Relaxed surfaces of TiMo3Nb4 (Im-3m)

Miller indices refer to the conventional cell with roughly a = 6.5 Å. A slab's termination, or an adsorbate's site, needn't be the most stable one. Unless it was free, the lattice is the bulk crystal's, which may come from another functional.

A (110) slab (9 Mo, 12 Nb and 3 Ti atoms), relaxed in r2SCAN with the first 8 atoms held:
24
Lattice="5.5904 0 0 -1.8635 5.2707 0 0 0 26.1914" pbc="T T F"
Mo 0 0 11.955
Nb 2.795 0 11.955
Nb -0.932 2.635 11.955
Ti 1.863 2.635 11.955
Nb 0.932 1.318 14.237
Mo 3.727 1.318 14.237
Mo 0 3.953 14.237
Nb 2.795 3.953 14.237
Ti 0 0 7.399
Nb 2.795 0 7.477
Nb -0.932 2.635 7.477
Mo 1.863 2.635 7.493
Nb 0.933 1.319 9.655
Mo 3.738 1.31 9.662
Mo -0.011 3.961 9.662
Nb 2.794 3.952 9.655
Nb 2.795 0 16.519
Nb -0.932 2.635 16.519
Mo 1.863 2.635 16.548
Ti 0 0 16.567
Mo 3.757 1.296 18.677
Mo -0.03 3.974 18.677
Nb 0.963 1.362 18.774
Nb 2.764 3.909 18.774

A (211) slab (12 Mo, 16 Nb and 4 Ti atoms), relaxed in r2SCAN with the first 16 atoms held:
32
Lattice="5.5904 0 0 0 9.1292 0 0 0 24.0038" pbc="T T F"
Mo 1.863 2.282 10.025
Nb 4.659 2.282 10.025
Mo 1.863 6.847 10.025
Nb 4.659 6.847 10.025
Mo 0 0 11.343
Nb 2.795 0 11.343
Ti 0 4.565 11.343
Nb 2.795 4.565 11.343
Nb 0.932 2.282 12.661
Mo 3.727 2.282 12.661
Nb 0.932 6.847 12.661
Mo 3.727 6.847 12.661
Ti 1.863 0 13.978
Nb 4.659 0 13.978
Mo 1.863 4.565 13.978
Nb 4.659 4.565 13.978
Mo 5.476 2.233 7.621
Nb 2.663 2.403 7.582
Nb 2.663 6.726 7.582
Mo 5.476 6.896 7.621
Ti 3.776 0 8.618
Nb 0.938 0 8.745
Nb 0.884 4.565 8.664
Mo 3.671 4.565 8.726
Mo 0.01 2.283 15.296
Nb 2.776 2.293 15.276
Mo 0.01 6.846 15.296
Nb 2.776 6.836 15.276
Mo 3.611 0 16.34
Nb 1.021 4.565 16.414
Nb 1.006 0 16.535
Ti 3.892 4.565 16.536

A (321) slab (18 Mo, 24 Nb and 6 Ti atoms), relaxed in r2SCAN with the first 16 atoms held:
48
Lattice="5.5904 0 0 -1.8635 13.945 0 0 0 24.2689" pbc="T T F"
Mo 1.863 5.478 10.84
Nb 4.659 5.478 10.84
Nb 0.932 12.451 10.84
Mo 3.727 12.451 10.84
Ti 0 2.988 11.703
Nb 2.795 2.988 11.703
Nb -0.932 9.961 11.703
Mo 1.863 9.961 11.703
Nb 0.932 0.498 12.566
Mo 3.727 0.498 12.566
Mo 0 7.471 12.566
Nb 2.795 7.471 12.566
Nb 0.932 4.98 13.428
Mo 3.727 4.98 13.428
Ti 0 11.953 13.428
Nb 2.795 11.953 13.428
Nb -0.834 8.389 7.519
Mo -0.004 1.382 7.633
Nb 2.698 1.558 7.614
Mo 1.981 8.365 7.713
Ti 1.848 12.963 8.218
Nb 2.763 5.927 8.279
Mo -0.057 6.045 8.319
Nb -0.945 12.959 8.306
Nb 0.926 3.527 9.067
Mo 3.704 3.51 9.129
Mo -0.002 10.441 9.105
Nb 2.816 10.453 9.135
Mo 1.877 1.002 10.001
Nb 4.67 0.99 9.984
Nb 0.964 7.973 10.035
Ti 3.756 7.978 9.976
Nb 4.637 2.476 14.244
Mo 1.849 2.488 14.268
Nb 0.901 9.447 14.271
Mo 3.706 9.481 14.262
Mo 5.589 0.007 15.164
Nb -0.926 6.951 15.16
Ti 1.858 6.951 15.222
Nb 0.944 13.911 15.159
Mo 0.038 4.426 15.94
Mo 1.923 11.454 15.942
Nb 2.82 4.471 15.977
Nb -0.893 11.436 16.036
Nb 0.932 2.079 16.636
Mo -0.033 9.055 16.639
Ti 3.754 2.047 16.706
Nb 2.842 9.172 16.676

A (310) slab (15 Mo, 20 Nb and 5 Ti atoms), relaxed in r2SCAN with the first 16 atoms held:
40
Lattice="6.4553 0 0 -3.2276 10.2067 0 0 0 23.966" pbc="T T F"
Mo 0 2.041 10.452
Ti 3.228 2.041 10.452
Nb -1.614 7.145 10.452
Nb 1.614 7.145 10.452
Nb 1.614 0 11.473
Nb 4.841 0 11.473
Mo 0 5.103 11.473
Mo 3.228 5.103 11.473
Nb 1.614 3.062 12.493
Nb 4.841 3.062 12.493
Mo 0 8.165 12.493
Ti 3.228 8.165 12.493
Mo 0 1.021 13.514
Mo 3.228 1.021 13.514
Nb -1.614 6.124 13.514
Nb 1.614 6.124 13.514
Mo 0 3.181 7.609
Nb -1.674 8.243 7.617
Nb 1.674 8.243 7.617
Mo 3.228 2.978 7.7
Ti 0 6.138 8.29
Nb 1.568 1.126 8.37
Nb 4.887 1.126 8.37
Mo 3.228 6.279 8.419
Nb 1.607 4.095 9.441
Nb 4.848 4.095 9.441
Mo 0 9.163 9.391
Mo 3.228 9.222 9.441
Ti 0 4.123 14.573
Mo 3.228 4.12 14.591
Nb -1.61 9.201 14.566
Nb 1.61 9.201 14.566
Nb 1.606 1.988 15.544
Nb 4.849 1.988 15.544
Mo 0 7.063 15.548
Mo 3.228 7.105 15.579
Mo 0 0.096 16.339
Nb 1.677 5.293 16.45
Nb 4.778 5.293 16.45
Ti 0 10.13 16.48
